Relaxed structures from a DFT study of one Ar atom in amorphous SiO2 of low density

They can include metastable forms, forms that only their symmetry keeps from distorting, and reference structures, such as a clean host or a free molecule. Many lattices were held, and may come from another functional. Learned potentials proposed many of the starting structures, and made any amorphous part.

A cell of the film with one added Ar (1 Ar, 72 O and 36 Si atoms), relaxed in r2SCAN+rVV10:
109
Lattice="12.0063 -0.0987 -0.417 -0.0958 12.1549 0.129 -0.4126 0.1279 12.502" pbc="T T T"
O 10.196 1.199 -0.217
O 7.919 2.515 -0.083
Si 7.582 4.073 -0.043
O 1.88 4.343 0.013
Si 10.816 10.117 0.099
O 11.826 11.391 0.116
O 8.916 4.934 0.345
O 1.631 7.005 0.286
O 11.703 8.777 0.275
O 7.891 12.045 0.281
O 0.768 1.859 0.494
Si 0.594 3.47 0.5
Si 1.284 8.528 0.707
O 7.24 9.526 0.694
Si 7.132 7.916 0.768
O 6.463 4.309 1.106
O 9.694 10.314 1.249
Si 8.124 10.764 1.256
O 8.52 7.334 1.394
Si 9.121 5.856 1.675
O 5.876 7.523 1.717
O 0.209 3.982 1.966
O 10.674 5.966 2.076
O 1.815 8.686 2.225
Si 6.739 4.464 2.692
O 8.229 5.139 2.843
O 7.696 11.121 2.787
Si -0.014 5.23 2.952
O 1.256 6.223 3.023
Si 5.304 7.022 3.153
O 3.721 7.219 3.242
O 5.604 5.431 3.301
Si 2.152 7.545 3.331
O 6.74 2.996 3.362
O 8.565 1.082 4.008
O 11.752 4.456 3.972
Si 8.336 11.605 4.205
O 6.04 7.855 4.352
O 9.696 10.727 4.396
Ar 0.075 1.217 4.493
Si 7.538 2.24 4.545
O 8.665 8.241 4.49
O 11.311 8.583 4.675
O 1.809 8.08 4.816
Si 9.869 9.229 5.006
Si 7.364 7.573 5.237
O 8.335 3.374 5.352
Si 11.41 5.009 5.44
O 7.401 5.957 5.385
O 6.458 1.528 5.518
O 9.877 5.463 5.519
O 7.45 11.325 5.558
Si 0.559 7.967 5.839
Si 8.447 4.862 5.938
O 0.299 6.405 6.165
Si 6.518 0.108 6.292
O 4.992 11.517 6.299
O 11.629 3.807 6.469
O 9.777 9.319 6.624
O 7.406 8.194 6.754
O 3.276 9.577 7.11
O 2.561 12.13 7.19
O 0.889 8.649 7.271
Si 3.807 11.085 7.287
O 8.234 4.736 7.542
Si 8.822 8.416 7.557
O 6.928 0.43 7.844
O 1.361 2.207 7.83
O 9.524 6.978 7.842
O 10.801 1.672 7.879
Si -0.068 2.928 8.099
Si 2.235 8.85 8.134
Si 1.856 0.729 8.253
Si 8.764 5.79 8.646
O 2.862 7.445 8.657
Si 11.13 0.369 8.807
O 4.42 11.125 8.784
O 0.43 12.025 8.777
O 9.814 11.476 8.914
O 8.673 9.096 8.985
Si 6.961 0.34 9.474
O 2.907 0.889 9.493
O -0.004 3.775 9.464
O 7.616 6.511 9.502
O 1.975 9.743 9.488
O 9.744 4.996 9.621
O 5.064 6.538 9.788
Si 8.89 10.455 9.784
O 7.383 11.008 9.982
Si 4.042 12.076 10.041
Si 11.201 4.586 10.103
Si 3.6 7.11 10.065
O 5.53 0.694 10.183
O 11.444 0.855 10.315
O 8.028 1.287 10.27
Si 6.444 6.319 10.581
O 0.126 5.984 10.781
O 2.775 6.016 10.909
O 3.678 8.464 10.969
Si 2.687 9.747 10.973
O 6.551 4.781 11.091
O 9.613 10.178 11.189
O 3.534 11.105 11.229
O 11.009 3.808 11.508
Si 1.422 5.912 11.759
O 6.536 7.382 11.801
Si 11.29 0.862 11.916
Si 8.22 1.308 11.901
O 1.602 9.642 12.157

A cell of the film with one added Ar (1 Ar, 72 O and 36 Si atoms), relaxed in r2SCAN+rVV10:
109
Lattice="12.0063 -0.0987 -0.417 -0.0958 12.1549 0.129 -0.4126 0.1279 12.502" pbc="T T T"
O 10.189 1.206 -0.223
O 7.911 2.521 -0.082
Si 7.573 4.079 -0.043
O 1.876 4.348 0.013
Si 10.809 10.121 0.096
O 11.817 11.397 0.114
O 8.906 4.941 0.346
O 1.626 7.01 0.286
O 11.696 8.781 0.27
O 7.885 12.051 0.278
O 0.76 1.866 0.491
Si 0.587 3.477 0.497
Si 1.276 8.533 0.706
O 7.231 9.532 0.695
Si 7.122 7.921 0.769
O 6.452 4.316 1.105
O 9.686 10.317 1.246
Si 8.117 10.77 1.254
O 8.508 7.34 1.398
Si 9.11 5.861 1.677
O 5.865 7.529 1.716
O 0.197 3.99 1.96
O 10.662 5.971 2.082
O 1.803 8.69 2.226
Si 6.726 4.469 2.691
O 8.218 5.141 2.843
O 7.691 11.129 2.786
Si -0.024 5.233 2.952
O 1.245 6.227 3.025
Si 5.293 7.029 3.153
O 3.71 7.224 3.243
O 5.593 5.438 3.3
Si 2.141 7.549 3.331
O 6.725 3.001 3.36
O 8.555 1.092 4.008
O 11.744 4.454 3.971
Si 8.329 11.615 4.204
O 6.03 7.863 4.349
O 9.691 10.739 4.395
Si 7.522 2.245 4.543
O 8.655 8.253 4.491
O 11.302 8.592 4.679
O 1.798 8.084 4.817
Si 9.86 9.241 5.006
Si 7.354 7.583 5.236
O 8.313 3.381 5.354
Si 11.399 5.011 5.437
O 7.391 5.967 5.385
O 6.442 1.529 5.513
O 9.866 5.464 5.514
O 7.443 11.332 5.556
Si 0.549 7.971 5.84
Si 8.435 4.869 5.937
O 0.287 6.409 6.162
Si 6.509 0.111 6.291
O 4.985 11.516 6.3
O 11.62 3.812 6.469
O 9.764 9.332 6.624
O 7.394 8.204 6.752
O 3.27 9.578 7.113
O 2.555 12.132 7.191
O 0.882 8.649 7.273
Si 3.801 11.087 7.289
O 8.226 4.746 7.541
Si 8.811 8.427 7.555
O 6.92 0.437 7.842
O 1.355 2.209 7.822
O 9.514 6.99 7.836
O 10.796 1.679 7.88
Si -0.071 2.933 8.097
Ar 4.973 3.468 8.063
Si 2.227 8.851 8.136
Si 1.85 0.733 8.252
Si 8.762 5.799 8.642
O 2.854 7.447 8.66
Si 11.124 0.375 8.806
O 4.413 11.13 8.787
O 0.423 12.031 8.774
O 9.806 11.484 8.913
O 8.661 9.105 8.984
Si 6.952 0.349 9.472
O 2.898 0.894 9.494
O 0.003 3.78 9.462
O 7.617 6.515 9.507
O 1.967 9.746 9.489
O 9.75 5.005 9.607
O 5.063 6.549 9.784
Si 8.881 10.464 9.783
O 7.375 11.018 9.982
Si 4.034 12.083 10.042
Si 11.204 4.594 10.097
Si 3.598 7.116 10.066
O 5.521 0.701 10.185
O 11.44 0.86 10.313
O 8.018 1.298 10.268
Si 6.441 6.325 10.581
O 0.13 5.99 10.776
O 2.779 6.019 10.914
O 3.673 8.47 10.97
Si 2.68 9.752 10.974
O 6.542 4.786 11.09
O 9.605 10.184 11.186
O 3.526 11.112 11.229
O 11.005 3.818 11.502
Si 1.422 5.917 11.759
O 6.53 7.387 11.802
Si 11.282 0.867 11.915
Si 8.212 1.316 11.898
O 1.597 9.647 12.158

A cell of the film with one added Ar (1 Ar, 72 O and 36 Si atoms), relaxed in r2SCAN+rVV10:
109
Lattice="12.0063 -0.0987 -0.417 -0.0958 12.1549 0.129 -0.4126 0.1279 12.502" pbc="T T T"
O 10.193 1.196 -0.22
O 7.917 2.513 -0.082
Si 7.579 4.071 -0.041
O 1.877 4.339 0.017
Si 10.811 10.113 0.102
O 11.821 11.387 0.12
O 1.628 7.001 0.293
O 11.698 8.772 0.276
O 7.888 12.043 0.283
O 8.912 4.933 0.35
O 0.763 1.858 0.495
Si 0.588 3.469 0.501
Si 1.278 8.524 0.713
O 7.237 9.523 0.697
Si 7.126 7.913 0.772
O 6.457 4.306 1.107
O 9.689 10.31 1.252
Si 8.12 10.761 1.258
O 8.511 7.33 1.403
Si 9.114 5.852 1.682
O 5.867 7.524 1.718
O 0.198 3.982 1.965
O 10.665 5.962 2.091
O 1.803 8.681 2.234
Si 6.729 4.46 2.692
O 8.221 5.13 2.846
O 7.692 11.119 2.79
Si -0.02 5.223 2.959
O 1.249 6.216 3.031
Si 5.297 7.022 3.155
O 3.713 7.217 3.247
O 5.597 5.431 3.299
Si 2.144 7.538 3.338
O 6.723 2.994 3.365
O 8.554 1.083 4.011
O 11.751 4.443 3.977
Si 8.331 11.606 4.207
O 6.033 7.856 4.353
O 9.695 10.732 4.399
Si 7.522 2.237 4.547
O 8.658 8.247 4.493
O 11.305 8.582 4.684
O 1.802 8.071 4.825
Si 9.864 9.233 5.01
Si 7.357 7.577 5.238
O 8.316 3.373 5.355
Si 11.402 5 5.442
O 7.396 5.961 5.384
O 6.444 1.522 5.521
O 9.87 5.456 5.513
O 7.445 11.323 5.559
Si 0.551 7.96 5.847
Si 8.438 4.862 5.937
O 0.289 6.399 6.17
Si 6.511 0.102 6.294
O 4.987 11.506 6.303
Ar 4.133 5.178 6.422
O 11.614 3.801 6.475
O 9.767 9.325 6.627
O 7.396 8.197 6.755
O 3.269 9.569 7.118
O 2.557 12.123 7.193
O 0.881 8.641 7.28
Si 3.801 11.077 7.292
O 8.226 4.738 7.542
Si 8.814 8.419 7.558
O 6.921 0.426 7.846
O 1.354 2.201 7.825
O 9.516 6.981 7.836
O 10.797 1.669 7.887
Si -0.072 2.925 8.103
Si 2.226 8.844 8.143
Si 1.851 0.725 8.254
Si 8.762 5.791 8.643
O 2.852 7.44 8.668
Si 11.127 0.364 8.812
O 4.413 11.12 8.79
O 0.425 12.022 8.775
O 9.809 11.474 8.918
O 8.667 9.094 8.988
Si 6.955 0.337 9.476
O 2.9 0.887 9.494
O 0.003 3.774 9.467
O 7.617 6.509 9.505
O 1.967 9.739 9.496
O 9.75 4.998 9.611
O 5.064 6.54 9.789
Si 8.884 10.453 9.788
O 7.377 11.006 9.985
Si 4.035 12.074 10.044
Si 11.204 4.587 10.102
Si 3.599 7.109 10.072
O 5.523 0.692 10.185
O 11.446 0.848 10.318
O 8.022 1.285 10.271
Si 6.444 6.318 10.583
O 0.13 5.983 10.782
O 2.78 6.013 10.921
O 3.677 8.464 10.974
Si 2.682 9.745 10.98
O 6.549 4.779 11.092
O 9.607 10.175 11.193
O 3.526 11.106 11.233
O 11.005 3.81 11.506
Si 1.423 5.91 11.765
O 6.535 7.379 11.805
Si 11.287 0.858 11.919
Si 8.216 1.306 11.901
O 1.601 9.638 12.166

A cell of the film with one added Ar (1 Ar, 72 O and 36 Si atoms), relaxed in r2SCAN+rVV10:
109
Lattice="12.0063 -0.0987 -0.417 -0.0958 12.1549 0.129 -0.4126 0.1279 12.502" pbc="T T T"
O 10.19 1.204 -0.211
O 7.907 2.515 -0.077
Si 7.571 4.074 -0.037
O 1.88 4.341 0.016
Si 10.811 10.118 0.105
O 11.819 11.393 0.124
O 1.626 7.003 0.294
O 11.697 8.777 0.279
O 7.886 12.045 0.285
O 8.906 4.933 0.351
O 0.764 1.861 0.498
Si 0.592 3.472 0.504
Si 1.277 8.527 0.712
O 7.231 9.527 0.702
Ar 4.54 1.428 0.761
Si 7.123 7.917 0.775
O 6.452 4.314 1.112
O 9.686 10.312 1.254
Si 8.117 10.765 1.261
O 8.51 7.333 1.401
Si 9.112 5.855 1.681
O 5.867 7.524 1.723
O 0.205 3.985 1.968
O 10.664 5.964 2.084
O 1.807 8.686 2.231
Si 6.727 4.465 2.697
O 8.22 5.137 2.849
O 7.69 11.124 2.792
Si -0.022 5.229 2.958
O 1.245 6.225 3.033
Si 5.295 7.026 3.16
O 3.712 7.22 3.25
O 5.596 5.435 3.309
Si 2.143 7.546 3.337
O 6.725 2.997 3.366
O 8.554 1.088 4.015
O 11.744 4.45 3.977
Si 8.329 11.611 4.21
O 6.032 7.86 4.357
O 9.691 10.736 4.402
O 8.657 8.249 4.496
Si 7.522 2.242 4.55
O 11.303 8.588 4.683
O 1.8 8.082 4.823
Si 9.862 9.236 5.012
Si 7.355 7.58 5.243
O 8.315 3.378 5.359
Si 11.401 5.006 5.443
O 7.393 5.964 5.391
O 6.444 1.528 5.524
O 9.868 5.459 5.522
O 7.442 11.327 5.563
Si 0.55 7.967 5.845
Si 8.437 4.865 5.944
O 0.289 6.405 6.166
Si 6.51 0.107 6.298
O 4.985 11.513 6.307
O 11.622 3.807 6.475
O 9.768 9.326 6.63
O 7.397 8.201 6.76
O 3.269 9.575 7.119
O 2.556 12.128 7.201
O 0.881 8.645 7.278
Si 3.801 11.083 7.297
O 8.226 4.741 7.548
Si 8.814 8.421 7.562
O 6.921 0.431 7.85
O 1.356 2.205 7.835
O 9.516 6.983 7.843
O 10.796 1.674 7.889
Si -0.071 2.929 8.104
Si 2.227 8.847 8.141
Si 1.852 0.729 8.264
Si 8.761 5.794 8.65
O 2.854 7.442 8.664
Si 11.124 0.37 8.815
O 4.414 11.125 8.794
O 0.426 12.026 8.789
O 9.807 11.479 8.919
O 8.667 9.098 8.991
Si 6.956 0.342 9.48
O 2.902 0.891 9.502
O -0.003 3.776 9.469
O 7.617 6.514 9.513
O 1.967 9.74 9.495
O 9.747 5 9.618
O 5.063 6.542 9.788
Si 8.884 10.458 9.79
O 7.377 11.01 9.988
Si 4.037 12.077 10.05
Si 11.202 4.589 10.106
Si 3.598 7.11 10.07
O 5.525 0.695 10.19
O 11.436 0.857 10.322
O 8.024 1.289 10.275
Si 6.44 6.322 10.587
O 0.129 5.985 10.784
O 2.778 6.016 10.918
O 3.675 8.464 10.973
Si 2.681 9.745 10.979
O 6.543 4.783 11.096
O 9.609 10.181 11.194
O 3.527 11.104 11.234
O 11.007 3.812 11.511
Si 1.423 5.912 11.765
O 6.528 7.384 11.807
Si 11.283 0.864 11.924
Si 8.213 1.311 11.906
O 1.596 9.639 12.161

A cell of the film with one added Ar (1 Ar, 72 O and 36 Si atoms), relaxed in r2SCAN+rVV10:
109
Lattice="12.0063 -0.0987 -0.417 -0.0958 12.1549 0.129 -0.4126 0.1279 12.502" pbc="T T T"
O 10.192 1.209 -0.241
O 7.919 2.531 -0.1
Si 7.587 4.091 -0.062
O 1.869 4.36 -0.006
Si 10.813 10.131 0.08
O 11.822 11.405 0.103
Ar 4.275 1.875 0.235
O 8.921 4.95 0.332
O 1.635 7.024 0.27
O 11.7 8.791 0.255
O 7.884 12.061 0.26
O 0.76 1.876 0.479
Si 0.582 3.487 0.479
Si 7.125 7.931 0.746
Si 1.282 8.546 0.69
O 7.233 9.541 0.672
O 6.465 4.336 1.083
O 9.687 10.327 1.227
Si 8.117 10.778 1.233
O 8.51 7.35 1.377
Si 9.117 5.875 1.661
O 5.867 7.539 1.693
O 0.188 4.006 1.939
O 10.667 5.992 2.071
O 1.808 8.703 2.211
Si 6.734 4.482 2.67
O 8.225 5.154 2.827
O 7.691 11.136 2.766
Si -0.02 5.248 2.934
O 1.252 6.237 3.003
Si 5.299 7.041 3.132
O 3.716 7.236 3.224
O 6.73 3.012 3.334
O 5.6 5.449 3.28
Si 2.147 7.559 3.313
O 8.558 1.1 3.984
O 11.753 4.466 3.952
Si 8.333 11.623 4.182
O 6.038 7.874 4.327
O 9.695 10.748 4.373
Si 7.527 2.256 4.519
O 8.662 8.261 4.469
O 11.308 8.601 4.657
O 1.803 8.089 4.801
Si 9.866 9.249 4.984
Si 7.36 7.594 5.215
O 8.319 3.391 5.329
Si 11.405 5.02 5.418
O 7.396 5.978 5.366
O 6.448 1.541 5.492
O 9.872 5.473 5.491
O 7.447 11.342 5.535
Si 0.553 7.98 5.822
Si 8.441 4.878 5.915
O 0.29 6.419 6.148
Si 6.514 0.123 6.269
O 4.989 11.53 6.28
O 11.622 3.816 6.445
O 9.772 9.34 6.602
O 7.4 8.217 6.731
O 3.266 9.598 7.09
O 2.562 12.155 7.173
O 0.884 8.661 7.255
Si 3.802 11.104 7.269
O 8.232 4.751 7.519
Si 8.818 8.435 7.534
O 6.928 0.447 7.82
O 1.359 2.227 7.821
O 9.516 6.995 7.814
O 10.8 1.692 7.87
Si -0.071 2.949 8.083
Si 2.23 8.866 8.116
Si 1.855 0.748 8.239
Si 8.756 5.809 8.621
O 2.862 7.462 8.634
Si 11.131 0.385 8.792
O 4.414 11.141 8.767
O 0.429 12.042 8.756
O 9.814 11.495 8.896
O 8.674 9.112 8.965
O -0.008 3.81 9.44
Si 6.961 0.356 9.45
O 2.904 0.903 9.48
O 7.604 6.532 9.471
O 1.971 9.755 9.472
O 9.733 5.019 9.602
O 5.056 6.544 9.774
Si 8.89 10.472 9.764
Si 3.593 7.121 10.045
O 7.383 11.025 9.959
Si 4.041 12.091 10.025
Si 11.19 4.609 10.084
O 5.53 0.709 10.158
O 8.024 1.305 10.249
O 11.451 0.867 10.299
Si 6.441 6.334 10.559
O 0.109 6.008 10.774
O 2.759 6.027 10.881
O 3.672 8.471 10.954
Si 2.685 9.759 10.957
O 6.561 4.797 11.068
O 9.613 10.194 11.169
O 3.538 11.114 11.211
O 11 3.817 11.481
Si 1.412 5.93 11.742
O 6.534 7.397 11.778
Si 11.287 0.875 11.9
Si 8.215 1.324 11.879
O 1.601 9.661 12.141

A cell of the film with one added Ar (1 Ar, 72 O and 36 Si atoms), relaxed in r2SCAN+rVV10:
109
Lattice="12.0063 -0.0987 -0.417 -0.0958 12.1549 0.129 -0.4126 0.1279 12.502" pbc="T T T"
O 10.182 1.208 -0.202
O 7.901 2.518 -0.063
Si 7.561 4.076 -0.021
O 1.873 4.346 0.041
Si 10.801 10.118 0.122
O 11.808 11.395 0.141
O 1.622 7.01 0.311
O 11.689 8.779 0.296
O 7.881 12.048 0.301
O 8.895 4.938 0.368
O 0.754 1.864 0.515
Si 0.583 3.475 0.521
Si 1.27 8.532 0.731
O 7.224 9.529 0.718
Si 7.115 7.919 0.793
O 6.441 4.31 1.128
O 9.678 10.313 1.271
Si 8.109 10.767 1.277
O 8.501 7.336 1.422
Si 9.101 5.857 1.7
O 5.858 7.526 1.739
O 0.191 3.987 1.985
O 10.653 5.965 2.105
O 1.796 8.69 2.251
Si 6.716 4.464 2.713
O 7.681 11.127 2.808
O 8.208 5.137 2.866
Si -0.031 5.23 2.976
O 1.236 6.226 3.046
Si 5.285 7.026 3.176
O 5.584 5.434 3.323
O 3.702 7.222 3.265
O 6.715 2.997 3.383
Si 2.133 7.547 3.355
O 8.546 1.089 4.031
O 11.74 4.451 3.995
Si 8.32 11.611 4.226
O 6.022 7.858 4.373
O 9.682 10.735 4.415
O 8.647 8.247 4.514
Si 7.512 2.241 4.567
O 11.293 8.589 4.702
O 1.79 8.08 4.842
Si 9.851 9.237 5.028
Si 7.345 7.578 5.26
O 8.303 3.376 5.379
O 7.381 5.963 5.413
O 6.432 1.524 5.537
Si 11.391 5.008 5.46
O 9.857 5.459 5.532
O 7.436 11.328 5.579
Si 0.54 7.968 5.864
Si 8.427 4.864 5.961
O 0.276 6.407 6.187
Si 6.501 0.106 6.314
O 4.979 11.507 6.323
O 11.609 3.81 6.494
O 9.755 9.331 6.646
O 7.385 8.202 6.776
O 3.261 9.573 7.14
O 2.55 12.128 7.212
O 0.872 8.647 7.298
Si 3.793 11.081 7.313
O 8.224 4.74 7.566
Si 8.803 8.425 7.577
O 1.348 2.207 7.84
O 6.912 0.432 7.865
O 10.79 1.676 7.907
O 9.506 6.987 7.855
Si -0.077 2.93 8.12
Ar 4.99 3.454 8.141
Si 2.216 8.848 8.162
Si 1.845 0.731 8.272
Si 8.758 5.796 8.665
O 2.841 7.444 8.689
Si 11.12 0.371 8.831
O 4.405 11.127 8.81
O 0.419 12.028 8.797
O 9.803 11.479 8.938
O 8.657 9.101 9.008
Si 6.945 0.345 9.495
O 2.893 0.894 9.513
O 0.001 3.777 9.486
O 7.613 6.509 9.531
O 1.956 9.745 9.514
O 9.751 5.007 9.63
O 5.059 6.555 9.804
Si 8.876 10.46 9.807
O 7.37 11.015 10.005
Si 11.204 4.593 10.119
Si 3.592 7.116 10.092
Si 4.027 12.081 10.064
O 5.515 0.695 10.209
O 11.437 0.855 10.338
O 8.012 1.295 10.289
Si 6.434 6.324 10.603
O 0.133 5.987 10.798
O 2.782 6.018 10.945
O 3.665 8.472 10.993
Si 2.671 9.752 10.998
O 6.529 4.785 11.113
O 9.599 10.18 11.211
O 3.514 11.113 11.252
O 11.003 3.819 11.525
Si 1.422 5.916 11.786
O 6.524 7.385 11.825
Si 11.276 0.866 11.939
Si 8.205 1.314 11.92
O 1.589 9.647 12.183

A cell of the film (72 O and 36 Si atoms), relaxed in r2SCAN+rVV10:
108
Lattice="12.4494 0.5335 -0.5064 0.535 12.3085 0.1234 -0.499 0.114 12.1183" pbc="T T T"
O 7.395 6.508 -0.125
O 11.622 1.929 -0.028
Si 11.581 10.512 0.039
Si 7.785 3.301 0.051
Si 4.268 9.173 0.071
Si 10.778 3.229 0.424
O 9.21 2.826 0.677
O 11.166 6.376 0.656
Si 6.344 5.663 0.793
O 2.913 9.688 0.786
O 10.356 10.081 0.999
O 6.962 4.201 1.122
O 1.226 7.669 1.227
Si 2.053 6.274 1.268
O 5.171 8.565 1.271
O 0.434 10.136 1.5
O 11.475 3.984 1.693
Si 1.69 9.155 1.688
Si 11.987 5.534 1.798
O 1.131 5.141 1.963
O 3.428 6.6 2.072
O 6.025 6.348 2.227
Si 4.815 7.41 2.363
Si 10.288 9.868 2.6
O 8.74 9.582 3.021
O 11.265 8.664 3.055
O 2.137 9.081 3.229
O 11.704 6.114 3.275
O 10.78 11.207 3.397
O 4.627 8.13 3.787
O 6.631 10.896 4.034
Si 11.685 7.509 4.103
O 3.958 10.669 4.098
Si 3.414 9.138 4.21
Si 7.956 10.024 4.367
O 9.527 0.931 4.811
Si 5.263 11.237 4.847
Si 10.383 11.657 4.902
O 4.697 0.523 5.031
O 7.504 8.758 5.249
O 0.692 7.244 5.256
O 10.585 7.477 5.291
O 9.002 10.882 5.284
O 7.03 1.647 5.549
O 2.923 8.653 5.655
Si 8.618 1.763 5.847
O 9.029 3.326 5.755
O 11.553 11.289 5.947
Si 5.61 1.222 6.188
O 5.225 10.45 6.271
Si 1.704 7.872 6.361
O 4.841 2.497 6.809
O 7.544 5.274 6.81
Si 10.206 7.049 6.802
Si 7.448 8.476 6.84
O 10.109 5.435 6.903
Si 8.882 4.403 6.95
O 6.208 7.458 7.103
O 2.316 6.659 7.247
O 0.935 9.005 7.218
Si 12.476 10.794 7.161
O 8.853 7.794 7.266
O 8.917 1.216 7.357
O 6.414 12.409 7.469
Si 5.979 10.851 7.647
O 5.185 5.003 7.672
Si 6.435 5.991 7.739
O 7.231 9.822 7.736
O 11.368 7.45 7.826
O 2.92 4.028 7.9
Si 4.483 3.579 7.959
O 0.948 11.482 8.26
O 8.779 3.608 8.359
Si 2.391 5.494 8.377
O 11.592 10.272 8.433
Si 8.668 2.031 8.744
O 0.893 5.281 8.939
O 4.992 10.72 8.908
O 7.205 1.635 9.298
O 6.835 6.268 9.281
O 4.933 2.955 9.395
Si -0.101 6.408 9.503
O 3.342 5.976 9.602
Si 12.385 9.697 9.739
O 9.811 1.736 9.815
Si 1.375 11.67 9.831
O 2.937 12.077 9.949
O 0.674 7.757 9.958
Si 5.834 1.818 10.146
Si 4.46 11.55 10.194
O 4.934 0.483 10.302
O 11.623 6.368 10.286
O -0.121 0.418 10.481
O 9.073 6.58 10.591
O 1.125 10.228 10.553
Si 7.581 5.977 10.664
Si 10.927 1.105 10.782
O 7.573 4.366 10.881
O 11.353 9.541 10.978
Si 3.347 6.427 11.14
Si 10.42 5.989 11.244
O 3.501 8.045 11.18
O 10.337 4.377 11.299
O 10.83 12.021 11.41
O 4.471 10.531 11.451
O 6.317 2.23 11.645
O 1.974 5.957 11.882
O 4.531 5.68 11.962

A cell of the film with one added Ar (1 Ar, 72 O and 36 Si atoms), relaxed in r2SCAN+rVV10:
109
Lattice="12.4494 0.5335 -0.5064 0.535 12.3085 0.1234 -0.499 0.114 12.1183" pbc="T T T"
O 7.396 6.51 -0.125
O 11.623 1.931 -0.021
Si 11.58 10.516 0.041
Si 7.788 3.304 0.055
Si 4.271 9.177 0.075
Si 10.781 3.231 0.431
O 9.212 2.831 0.684
O 11.172 6.377 0.659
Si 6.344 5.666 0.793
O 2.916 9.693 0.788
O 10.357 10.084 1.001
O 6.961 4.204 1.123
O 1.229 7.673 1.232
Si 2.055 6.278 1.271
O 5.172 8.567 1.274
O 0.435 10.14 1.5
O 11.481 3.985 1.699
Si 1.692 9.161 1.69
Si 11.992 5.536 1.801
O 1.136 5.143 1.966
O 3.43 6.601 2.075
O 6.027 6.35 2.228
Si 4.817 7.412 2.365
Si 10.286 9.871 2.602
O 8.739 9.586 3.024
O 11.262 8.666 3.056
O 2.14 9.091 3.231
O 11.71 6.118 3.278
O 10.778 11.21 3.397
Ar 0.543 0.264 3.849
O 4.628 8.131 3.79
O 6.64 10.909 4.045
Si 11.686 7.513 4.105
O 3.968 10.671 4.096
Si 3.418 9.144 4.211
Si 7.96 10.029 4.374
O 9.524 0.934 4.811
Si 5.267 11.242 4.852
Si 10.388 11.661 4.903
O 4.694 0.529 5.037
O 0.692 7.253 5.258
O 10.585 7.479 5.291
O 7.502 8.763 5.253
O 9.012 10.879 5.292
O 7.029 1.65 5.554
O 2.925 8.66 5.655
Si 8.618 1.765 5.849
O 9.031 3.327 5.756
O 11.562 11.3 5.945
Si 5.609 1.226 6.193
O 5.223 10.455 6.276
Si 1.706 7.88 6.362
O 4.839 2.5 6.814
O 7.544 5.274 6.809
Si 10.205 7.051 6.803
Si 7.447 8.479 6.843
O 10.11 5.438 6.903
Si 8.883 4.405 6.95
O 6.208 7.459 7.106
O 2.319 6.665 7.246
O 0.94 9.013 7.22
Si 12.482 10.804 7.162
O 8.852 7.796 7.267
O 8.919 1.219 7.359
O 6.414 12.413 7.474
O 5.188 5.005 7.679
Si 6.439 5.992 7.741
O 7.229 9.824 7.74
Si 5.978 10.854 7.651
O 11.366 7.455 7.827
O 2.921 4.034 7.904
Si 4.483 3.583 7.965
O 0.953 11.491 8.264
O 8.78 3.611 8.36
Si 2.392 5.501 8.378
O 11.595 10.281 8.431
Si 8.671 2.034 8.746
O 0.894 5.288 8.937
O 4.992 10.724 8.912
O 7.207 1.639 9.3
O 6.843 6.269 9.281
O 4.933 2.958 9.4
Si -0.102 6.413 9.503
O 3.342 5.984 9.603
Si 12.383 9.704 9.739
O 9.813 1.741 9.818
Si 1.378 11.675 9.837
O 0.67 7.763 9.959
O 2.939 12.081 9.958
Si 5.837 1.821 10.15
Si 4.463 11.554 10.199
O 4.938 0.486 10.307
O 11.625 6.368 10.286
O -0.12 0.422 10.487
O 9.077 6.581 10.597
O 1.125 10.232 10.555
Si 7.585 5.979 10.666
Si 10.927 1.109 10.787
O 7.577 4.367 10.884
O 11.351 9.548 10.977
Si 3.348 6.433 11.142
Si 10.424 5.99 11.248
O 3.503 8.051 11.182
O 10.34 4.378 11.305
O 10.827 12.026 11.415
O 4.476 10.536 11.457
O 6.322 2.231 11.649
O 1.974 5.963 11.884
O 4.531 5.684 11.963
